Relaxed surfaces of Rh3Se8 (R-3)

Miller indices refer to the conventional cell with roughly a = 8.5 Å, c = 10.2 Å. A slab's termination, or an adsorbate's site, needn't be the most stable one. Unless it was free, the lattice is the bulk crystal's, which may come from another functional.

A (10-11) slab with OH added as an adsorbate (HORh6Se16), relaxed in r2SCAN with the first 11 atoms held:
24
Lattice="6.0198 0 0 -0.0794 6.0193 0 0 0 24.8008" pbc="T T F"
Se 0.4 2.009 5.899
Se 2.032 5.101 5.976
Rh 5.817 5.809 6.781
Se 3.523 0.451 7.267
Se 5.131 3.456 7.254
Se 0.547 0.554 8.913
Se 2.114 3.548 8.951
Rh 5.821 2.849 9.638
Rh 2.772 5.858 9.638
Se 3.509 2.15 10.325
Se 5.076 5.144 10.362
Se 0.505 2.191 11.956
Se 2.055 5.196 11.966
Rh 5.765 5.88 12.658
Se 3.55 0.566 13.314
Se 5.107 3.542 13.338
Se 0.529 0.567 14.987
Se 2.103 3.587 15.057
Rh 2.827 5.906 15.545
Rh 5.788 2.92 15.607
Se 3.509 2.144 16.368
Se 5.044 5.141 16.361
O 0.228 2.259 17.468
H 0.292 3.006 18.073

A (10-11) slab with OH added as an adsorbate (HORh6Se16), relaxed in r2SCAN with the first 11 atoms held:
24
Lattice="6.0198 0 0 -0.0794 6.0193 0 0 0 24.8008" pbc="T T F"
Se 3.611 2.098 5.903
Se 5.069 5.12 5.926
Rh 5.798 2.908 6.697
Rh 2.862 5.899 6.73
Se 2.123 3.596 7.116
Se 0.579 0.583 7.263
Se 5.174 3.578 8.946
Se 3.599 0.576 8.975
Rh 5.821 5.899 9.654
Se 2.103 5.202 10.333
Se 0.528 2.2 10.362
Se 3.539 2.195 11.996
Se 5.108 5.18 11.962
Rh 5.865 2.888 12.68
Rh 2.793 5.894 12.658
Se 0.582 0.597 13.386
Se 2.149 3.596 13.402
Se 3.52 0.503 15.027
Se 5.165 3.516 15.006
Rh 5.821 5.899 15.582
Se 0.379 2.14 16.431
Se 2.05 5.237 16.381
O 5.235 5.263 17.388
H 5.25 0.015 17.964
